Relaxed surfaces of Zr3AlC (Cmcm)

Miller indices refer to the conventional cell with roughly a = 3.4 Å, b = 11.7 Å, c = 9.2 Å. A slab's termination, or an adsorbate's site, needn't be the most stable one. Unless it was free, the lattice is the bulk crystal's, which may come from another functional.

A (011) slab with H added as an adsorbate (Al12C12HZr36), relaxed in r2SCAN with the first 34 atoms held:
61
Lattice="6.8181 0 0 0 14.8309 0 0 0 25.1697" pbc="T T F"
Zr 0 13.826 6.468
Zr 3.409 13.826 6.468
Zr 1.705 11.19 6.615
Zr 5.114 11.19 6.615
Zr 0 3.133 7.193
Zr 3.409 3.133 7.193
C 1.705 4.521 7.628
C 5.114 4.521 7.628
Al 1.705 8.396 7.727
Al 5.114 8.396 7.727
Al 1.705 0.862 7.799
Al 5.114 0.862 7.799
C 0 12.044 7.806
C 3.409 12.044 7.806
Zr 0 5.969 8.252
Zr 3.409 5.969 8.252
Zr 1.705 12.959 9.068
Zr 5.114 12.959 9.068
Zr 0 10.233 9.273
Zr 3.409 10.233 9.273
Zr 1.705 3.568 9.833
Zr 5.114 3.568 9.833
Zr 0 0.808 10.135
Zr 3.409 0.808 10.135
Zr 1.705 7.784 10.646
Zr 5.114 7.784 10.646
Al 0 5.469 11.222
Al 3.409 5.469 11.222
C 1.705 1.77 11.335
C 5.114 1.77 11.335
C 0 9.185 11.335
C 3.409 9.185 11.335
Al 0 12.901 11.447
Al 3.409 12.901 11.447
Zr 1.705 10.587 12.027
Zr 5.113 10.587 12.027
Zr 0 2.734 12.522
Zr 3.409 2.726 12.555
Zr 1.706 14.8 12.836
Zr 5.113 14.8 12.836
Zr 3.409 8.142 13.399
Zr 0 8.152 13.4
Zr 1.705 5.421 13.6
Zr 5.113 5.421 13.6
Zr 0 12.392 14.414
Zr 3.409 12.403 14.415
C 0 6.331 14.81
Al 1.666 2.68 14.878
Al 5.152 2.68 14.878
C 3.409 6.352 14.895
Al 1.719 9.971 14.944
Al 5.099 9.971 14.944
C 1.704 13.848 15.039
C 5.114 13.848 15.039
Zr 0 0.394 15.484
Zr 3.409 0.419 15.464
Zr 1.662 7.171 16.073
Zr 5.156 7.171 16.073
Zr 3.409 4.518 16.156
Zr 0 4.609 16.221
H 0 6.494 17.358

A (011) slab with H added as an adsorbate (Al12C12HZr36), relaxed in r2SCAN with the first 34 atoms held:
61
Lattice="6.8181 0 0 0 14.8309 0 0 0 25.1697" pbc="T T F"
Zr 0 13.826 6.468
Zr 3.409 13.826 6.468
Zr 1.705 11.19 6.615
Zr 5.114 11.19 6.615
Zr 0 3.133 7.193
Zr 3.409 3.133 7.193
C 1.705 4.521 7.628
C 5.114 4.521 7.628
Al 1.705 8.396 7.727
Al 5.114 8.396 7.727
Al 1.705 0.862 7.799
Al 5.114 0.862 7.799
C 0 12.044 7.806
C 3.409 12.044 7.806
Zr 0 5.969 8.252
Zr 3.409 5.969 8.252
Zr 1.705 12.959 9.068
Zr 5.114 12.959 9.068
Zr 0 10.233 9.273
Zr 3.409 10.233 9.273
Zr 1.705 3.568 9.833
Zr 5.114 3.568 9.833
Zr 0 0.808 10.135
Zr 3.409 0.808 10.135
Zr 1.705 7.784 10.646
Zr 5.114 7.784 10.646
Al 0 5.469 11.222
Al 3.409 5.469 11.222
C 1.705 1.77 11.335
C 5.114 1.77 11.335
C 0 9.185 11.335
C 3.409 9.185 11.335
Al 0 12.901 11.447
Al 3.409 12.901 11.447
Zr 1.705 10.586 12.024
Zr 5.114 10.583 12.027
Zr 0.001 2.732 12.535
Zr 3.408 2.732 12.535
Zr 1.705 14.802 12.84
Zr 5.114 14.806 12.842
Zr 0.014 8.135 13.409
Zr 3.395 8.135 13.409
Zr 1.705 5.404 13.599
Zr 5.114 5.405 13.61
Zr 0.001 12.406 14.413
Zr 3.408 12.406 14.413
Al 1.705 2.666 14.859
Al 5.114 2.658 14.854
C 0.001 6.319 14.879
C 3.408 6.319 14.879
Al 1.705 9.99 14.944
Al 5.114 9.988 14.93
C 1.705 13.846 15.042
C 5.114 13.849 15.046
Zr 0 0.407 15.48
Zr 3.409 0.407 15.48
Zr 1.705 7.202 16.033
Zr 5.114 7.178 16.035
Zr 0.004 4.506 16.186
Zr 3.405 4.506 16.186
H 1.705 5.41 17.165

A (011) slab with N added as an adsorbate (Al12C12NZr36), relaxed in r2SCAN with the first 34 atoms held:
61
Lattice="6.8181 0 0 0 14.8309 0 0 0 25.1697" pbc="T T F"
Zr 0 13.826 6.468
Zr 3.409 13.826 6.468
Zr 1.705 11.19 6.615
Zr 5.114 11.19 6.615
Zr 0 3.133 7.193
Zr 3.409 3.133 7.193
C 1.705 4.521 7.628
C 5.114 4.521 7.628
Al 1.705 8.396 7.727
Al 5.114 8.396 7.727
Al 1.705 0.862 7.799
Al 5.114 0.862 7.799
C 0 12.044 7.806
C 3.409 12.044 7.806
Zr 0 5.969 8.252
Zr 3.409 5.969 8.252
Zr 1.705 12.959 9.068
Zr 5.114 12.959 9.068
Zr 0 10.233 9.273
Zr 3.409 10.233 9.273
Zr 1.705 3.568 9.833
Zr 5.114 3.568 9.833
Zr 0 0.808 10.135
Zr 3.409 0.808 10.135
Zr 1.705 7.784 10.646
Zr 5.114 7.784 10.646
Al 0 5.469 11.222
Al 3.409 5.469 11.222
C 1.705 1.77 11.335
C 5.114 1.77 11.335
C 0 9.185 11.335
C 3.409 9.185 11.335
Al 0 12.901 11.447
Al 3.409 12.901 11.447
Zr 1.705 10.587 12.024
Zr 5.114 10.586 12.029
Zr 3.415 2.73 12.537
Zr 6.812 2.73 12.537
Zr 1.704 14.81 12.841
Zr 5.114 14.804 12.84
Zr 0 8.158 13.414
Zr 3.408 8.158 13.414
Zr 1.704 5.444 13.552
Zr 5.114 5.407 13.615
Zr 0.003 12.418 14.409
Zr 3.406 12.418 14.41
Al 1.704 2.691 14.859
Al 5.114 2.685 14.881
C 0.017 6.316 14.902
C 3.392 6.316 14.901
Al 1.704 10.016 14.93
Al 5.114 10.004 14.929
C 1.704 13.863 15.049
C 5.114 13.865 15.043
Zr 3.414 0.421 15.481
Zr 6.813 0.421 15.481
Zr 5.113 7.191 16.018
Zr 1.705 7.155 16.105
Zr 0.08 4.539 16.289
Zr 3.329 4.538 16.288
N 1.705 5.408 17.228

A (010) slab with Cl added as an adsorbate (Al8C8ClZr24), relaxed in r2SCAN with the first 22 atoms held:
41
Lattice="6.8181 0 0 0 9.1504 0 0 0 26.6496" pbc="T T F"
Al 0 2.288 6.459
Al 3.409 2.288 6.459
Zr 0 5.047 7.74
Zr 3.409 5.047 7.74
Zr 0 8.678 7.74
Zr 3.409 8.678 7.74
Zr 1.705 2.288 8.704
Zr 5.114 2.288 8.704
C 1.705 4.614 9.12
C 5.114 4.614 9.12
C 1.705 9.112 9.12
C 5.114 9.112 9.12
Zr 1.705 6.863 9.779
Zr 5.114 6.863 9.779
Zr 0 0.363 10.651
Zr 3.409 0.363 10.651
Zr 0 4.212 10.651
Zr 3.409 4.212 10.651
Al 1.705 2.288 12.018
Al 5.114 2.288 12.018
Al 0 6.863 12.131
Al 3.409 6.863 12.131
Zr 1.7 4.948 13.517
Zr 5.118 4.948 13.517
Zr 1.7 8.777 13.517
Zr 5.118 8.777 13.517
Zr 3.409 2.287 14.287
Zr 0 2.287 14.395
C 0 0.033 15.047
C 3.409 0.072 15.041
C 0 4.542 15.047
C 3.409 4.502 15.041
Zr 0 6.863 15.506
Zr 3.409 6.863 15.46
Zr 1.702 0.487 16.431
Zr 5.117 0.488 16.431
Zr 1.701 4.087 16.431
Zr 5.117 4.087 16.431
Al 1.759 6.861 17.7
Al 5.06 6.863 17.7
Cl 3.407 2.289 17.858

A (011) slab with Cl added as an adsorbate (Al12C12ClZr36), relaxed in r2SCAN with the first 34 atoms held:
61
Lattice="6.8181 0 0 0 14.8309 0 0 0 25.1697" pbc="T T F"
Zr 0 13.826 6.468
Zr 3.409 13.826 6.468
Zr 1.705 11.19 6.615
Zr 5.114 11.19 6.615
Zr 0 3.133 7.193
Zr 3.409 3.133 7.193
C 1.705 4.521 7.628
C 5.114 4.521 7.628
Al 1.705 8.396 7.727
Al 5.114 8.396 7.727
Al 1.705 0.862 7.799
Al 5.114 0.862 7.799
C 0 12.044 7.806
C 3.409 12.044 7.806
Zr 0 5.969 8.252
Zr 3.409 5.969 8.252
Zr 1.705 12.959 9.068
Zr 5.114 12.959 9.068
Zr 0 10.233 9.273
Zr 3.409 10.233 9.273
Zr 1.705 3.568 9.833
Zr 5.114 3.568 9.833
Zr 0 0.808 10.135
Zr 3.409 0.808 10.135
Zr 1.705 7.784 10.646
Zr 5.114 7.784 10.646
Al 0 5.469 11.222
Al 3.409 5.469 11.222
C 1.705 1.77 11.335
C 5.114 1.77 11.335
C 0 9.185 11.335
C 3.409 9.185 11.335
Al 0 12.901 11.447
Al 3.409 12.901 11.447
Zr 1.704 10.583 12.025
Zr 5.114 10.584 12.029
Zr 3.413 2.732 12.532
Zr 6.814 2.733 12.531
Zr 1.705 14.81 12.846
Zr 5.113 14.803 12.841
Zr 3.419 8.136 13.403
Zr 6.808 8.134 13.401
Zr 1.705 5.405 13.608
Zr 5.113 5.4 13.624
Zr 0 12.406 14.412
Zr 3.409 12.405 14.413
Al 1.703 2.634 14.837
Al 5.115 2.676 14.859
C 3.414 6.319 14.9
C 6.813 6.318 14.898
Al 1.701 9.999 14.923
Al 5.117 9.974 14.946
C 1.705 13.844 15.044
C 5.113 13.843 15.042
Zr 3.412 0.404 15.48
Zr 6.815 0.404 15.48
Zr 1.703 7.204 16.003
Zr 5.115 7.222 16.025
Zr 0.047 4.481 16.194
Zr 3.362 4.479 16.192
Cl 5.111 5.348 17.99

A (011) slab with Cl added as an adsorbate (Al12C12ClZr36), relaxed in r2SCAN with the first 34 atoms held:
61
Lattice="6.8181 0 0 0 14.8309 0 0 0 25.1697" pbc="T T F"
Zr 0 13.826 6.468
Zr 3.409 13.826 6.468
Zr 1.705 11.19 6.615
Zr 5.114 11.19 6.615
Zr 0 3.133 7.193
Zr 3.409 3.133 7.193
C 1.705 4.521 7.628
C 5.114 4.521 7.628
Al 1.705 8.396 7.727
Al 5.114 8.396 7.727
Al 1.705 0.862 7.799
Al 5.114 0.862 7.799
C 0 12.044 7.806
C 3.409 12.044 7.806
Zr 0 5.969 8.252
Zr 3.409 5.969 8.252
Zr 1.705 12.959 9.068
Zr 5.114 12.959 9.068
Zr 0 10.233 9.273
Zr 3.409 10.233 9.273
Zr 1.705 3.568 9.833
Zr 5.114 3.568 9.833
Zr 0 0.808 10.135
Zr 3.409 0.808 10.135
Zr 1.705 7.784 10.646
Zr 5.114 7.784 10.646
Al 0 5.469 11.222
Al 3.409 5.469 11.222
C 1.705 1.77 11.335
C 5.114 1.77 11.335
C 0 9.185 11.335
C 3.409 9.185 11.335
Al 0 12.901 11.447
Al 3.409 12.901 11.447
Zr 1.705 10.586 12.023
Zr 5.113 10.586 12.023
Zr 0 2.738 12.52
Zr 3.409 2.725 12.554
Zr 1.705 14.8 12.835
Zr 5.113 14.8 12.835
Zr 3.409 8.136 13.385
Zr 0 8.164 13.423
Zr 1.696 5.427 13.603
Zr 5.122 5.427 13.603
Zr 0 12.379 14.421
Zr 3.409 12.408 14.412
Al 1.666 2.676 14.874
Al 5.152 2.676 14.875
C 0 6.341 14.879
C 3.409 6.343 14.85
Al 1.757 9.972 14.94
Al 5.061 9.972 14.94
C 1.702 13.843 15.038
C 5.116 13.843 15.038
Zr 0 0.392 15.479
Zr 3.409 0.42 15.462
Zr 3.409 4.521 16.132
Zr 1.725 7.185 16.09
Zr 5.093 7.185 16.09
Zr 0.001 4.572 16.22
Cl 0 6.729 18.074

A (010) slab with N added as an adsorbate (Al8C8NZr24), relaxed in RPBE with the first 28 atoms held:
41
Lattice="6.8449 0 0 0 9.2124 0 0 0 26.7235" pbc="T T F"
Al 0 2.303 6.44
Al 3.422 2.303 6.44
Zr 0 5.077 7.745
Zr 3.422 5.077 7.745
Zr 0 8.742 7.745
Zr 3.422 8.742 7.745
Zr 1.711 2.303 8.713
Zr 5.134 2.303 8.713
C 1.711 4.643 9.139
C 5.134 4.643 9.139
C 1.711 9.175 9.139
C 5.134 9.175 9.139
Zr 1.711 6.909 9.784
Zr 5.134 6.909 9.784
Zr 0 0.366 10.667
Zr 3.422 0.366 10.667
Zr 0 4.241 10.667
Zr 3.422 4.241 10.667
Al 1.711 2.303 12.064
Al 5.134 2.303 12.064
Al 0 6.909 12.16
Al 3.422 6.909 12.16
Zr 1.711 4.972 13.556
Zr 5.134 4.972 13.556
Zr 1.711 8.847 13.556
Zr 5.134 8.847 13.556
Zr 0 2.303 14.44
Zr 3.422 2.303 14.44
C 3.422 4.619 15.035
C 3.422 9.2 15.035
C -0.001 0.045 15.121
C 0 4.561 15.12
Zr 3.422 6.909 15.56
Zr 6.844 6.909 15.564
Zr 1.813 0.612 16.492
Zr 5.029 0.616 16.493
Zr 1.814 3.993 16.493
Zr 5.03 3.992 16.492
N 3.42 2.304 16.852
Al 1.723 6.907 17.787
Al 5.123 6.911 17.783

A (011) slab with N added as an adsorbate (Al8C8NZr24), relaxed in RPBE with the first 20 atoms held:
41
Lattice="6.8449 0 0 0 14.938 0 0 0 21.6283" pbc="T T F"
Zr 0 13.862 6.439
Zr 3.422 13.862 6.439
Zr 1.711 11.207 6.64
Zr 5.134 11.207 6.64
Zr 0 3.206 7.139
Zr 3.422 3.206 7.139
C 1.711 4.599 7.605
C 5.134 4.599 7.605
Al 1.711 0.875 7.723
Al 5.134 0.875 7.723
C 0 12.09 7.817
C 3.422 12.09 7.817
Al 1.711 8.446 7.859
Al 5.134 8.446 7.859
Zr 0 6.03 8.309
Zr 3.422 6.03 8.309
Zr 1.711 13.061 9.044
Zr 5.134 13.061 9.044
Zr 0 10.312 9.341
Zr 3.422 10.312 9.341
Zr 1.714 3.597 9.803
Zr 5.13 3.596 9.802
Zr 0 0.854 10.034
Zr 3.422 0.823 10.092
Zr 1.709 7.867 10.807
Zr 5.136 7.867 10.807
C 1.697 1.784 11.339
C 5.148 1.784 11.339
Al 3.423 5.463 11.261
Al 6.844 5.475 11.26
Al 3.422 13.011 11.418
Al 6.844 13.024 11.402
C 0 9.292 11.529
C 3.422 9.298 11.523
Zr 1.716 10.687 11.99
Zr 5.129 10.687 11.99
Zr 0 2.646 12.545
Zr 3.422 2.681 12.459
Zr 1.63 0.027 12.777
Zr 5.214 0.027 12.776
N -0.001 0.908 13.721

A (010) slab with S added as an adsorbate (Al8C8SZr24), relaxed in r2SCAN with the first 22 atoms held:
41
Lattice="6.8181 0 0 0 9.1504 0 0 0 26.6496" pbc="T T F"
Al 0 2.288 6.459
Al 3.409 2.288 6.459
Zr 0 5.047 7.74
Zr 3.409 5.047 7.74
Zr 0 8.678 7.74
Zr 3.409 8.678 7.74
Zr 1.705 2.288 8.704
Zr 5.114 2.288 8.704
C 1.705 4.614 9.12
C 5.114 4.614 9.12
C 1.705 9.112 9.12
C 5.114 9.112 9.12
Zr 1.705 6.863 9.779
Zr 5.114 6.863 9.779
Zr 0 0.363 10.651
Zr 3.409 0.363 10.651
Zr 0 4.212 10.651
Zr 3.409 4.212 10.651
Al 1.705 2.288 12.018
Al 5.114 2.288 12.018
Al 0 6.863 12.131
Al 3.409 6.863 12.131
Zr 1.705 4.938 13.501
Zr 5.113 4.937 13.502
Zr 1.705 8.788 13.501
Zr 5.113 8.789 13.502
Zr 0.001 2.288 14.386
Zr 3.409 2.288 14.378
C 0 0.035 15.026
C 3.409 0.013 15.014
C 0 4.54 15.026
C 3.409 4.563 15.014
Zr 0 6.863 15.441
Zr 3.41 6.863 15.481
Zr 1.709 0.478 16.43
Zr 5.108 0.481 16.431
Zr 1.709 4.098 16.431
Zr 5.108 4.095 16.431
S 3.404 2.287 17.362
Al 1.669 6.863 17.672
Al 5.15 6.863 17.671

A (011) slab with S added as an adsorbate (Al12C12SZr36), relaxed in r2SCAN with the first 34 atoms held:
61
Lattice="6.8181 0 0 0 14.8309 0 0 0 25.1697" pbc="T T F"
Zr 0 13.826 6.468
Zr 3.409 13.826 6.468
Zr 1.705 11.19 6.615
Zr 5.114 11.19 6.615
Zr 0 3.133 7.193
Zr 3.409 3.133 7.193
C 1.705 4.521 7.628
C 5.114 4.521 7.628
Al 1.705 8.396 7.727
Al 5.114 8.396 7.727
Al 1.705 0.862 7.799
Al 5.114 0.862 7.799
C 0 12.044 7.806
C 3.409 12.044 7.806
Zr 0 5.969 8.252
Zr 3.409 5.969 8.252
Zr 1.705 12.959 9.068
Zr 5.114 12.959 9.068
Zr 0 10.233 9.273
Zr 3.409 10.233 9.273
Zr 1.705 3.568 9.833
Zr 5.114 3.568 9.833
Zr 0 0.808 10.135
Zr 3.409 0.808 10.135
Zr 1.705 7.784 10.646
Zr 5.114 7.784 10.646
Al 0 5.469 11.222
Al 3.409 5.469 11.222
C 1.705 1.77 11.335
C 5.114 1.77 11.335
C 0 9.185 11.335
C 3.409 9.185 11.335
Al 0 12.901 11.447
Al 3.409 12.901 11.447
Zr 1.705 10.584 12.027
Zr 5.114 10.585 12.024
Zr 3.411 2.733 12.53
Zr 6.816 2.733 12.53
Zr 1.705 14.811 12.846
Zr 5.114 14.807 12.842
Zr 3.414 8.144 13.406
Zr 6.814 8.147 13.408
Zr 1.704 5.403 13.613
Zr 5.114 5.415 13.614
Zr 3.411 12.413 14.411
Zr 6.817 12.412 14.412
Al 1.705 2.642 14.836
Al 5.114 2.674 14.851
C 3.41 6.319 14.91
C 6.817 6.32 14.911
Al 1.709 10 14.925
Al 5.11 9.997 14.933
C 1.705 13.853 15.048
C 5.114 13.85 15.046
Zr -0.001 0.41 15.485
Zr 3.41 0.41 15.485
Zr 1.705 7.19 16.016
Zr 5.113 7.216 16.042
Zr 0.006 4.477 16.225
Zr 3.404 4.476 16.225
S 5.114 5.429 17.88

A (011) slab with S added as an adsorbate (Al12C12SZr36), relaxed in r2SCAN with the first 34 atoms held:
61
Lattice="6.8181 0 0 0 14.8309 0 0 0 25.1697" pbc="T T F"
Zr 0 13.826 6.468
Zr 3.409 13.826 6.468
Zr 1.705 11.19 6.615
Zr 5.114 11.19 6.615
Zr 0 3.133 7.193
Zr 3.409 3.133 7.193
C 1.705 4.521 7.628
C 5.114 4.521 7.628
Al 1.705 8.396 7.727
Al 5.114 8.396 7.727
Al 1.705 0.862 7.799
Al 5.114 0.862 7.799
C 0 12.044 7.806
C 3.409 12.044 7.806
Zr 0 5.969 8.252
Zr 3.409 5.969 8.252
Zr 1.705 12.959 9.068
Zr 5.114 12.959 9.068
Zr 0 10.233 9.273
Zr 3.409 10.233 9.273
Zr 1.705 3.568 9.833
Zr 5.114 3.568 9.833
Zr 0 0.808 10.135
Zr 3.409 0.808 10.135
Zr 1.705 7.784 10.646
Zr 5.114 7.784 10.646
Al 0 5.469 11.222
Al 3.409 5.469 11.222
C 1.705 1.77 11.335
C 5.114 1.77 11.335
C 0 9.185 11.335
C 3.409 9.185 11.335
Al 0 12.901 11.447
Al 3.409 12.901 11.447
Zr 1.705 10.578 12.038
Zr 5.114 10.579 12.038
Zr 0.025 2.746 12.498
Zr 3.384 2.746 12.498
Zr 1.705 14.814 12.864
Zr 5.114 14.823 12.851
Zr 3.414 8.126 13.411
Zr 6.813 8.127 13.412
Zr 1.704 5.413 13.604
Zr 5.114 5.402 13.611
Zr 0.006 12.449 14.456
Zr 3.402 12.449 14.456
Al 5.114 2.679 14.626
Al 1.704 2.665 14.795
C 0.009 6.291 14.905
C 3.4 6.291 14.905
Al 1.706 9.968 14.949
Al 5.112 9.978 14.954
C 1.704 13.889 15.085
C 5.114 13.882 15.059
Zr 3.448 0.483 15.531
Zr 6.779 0.483 15.531
Zr 1.705 7.14 16.074
Zr 5.113 7.143 16.056
Zr 3.444 4.404 16.187
Zr 6.783 4.404 16.187
S 5.114 2.288 16.912
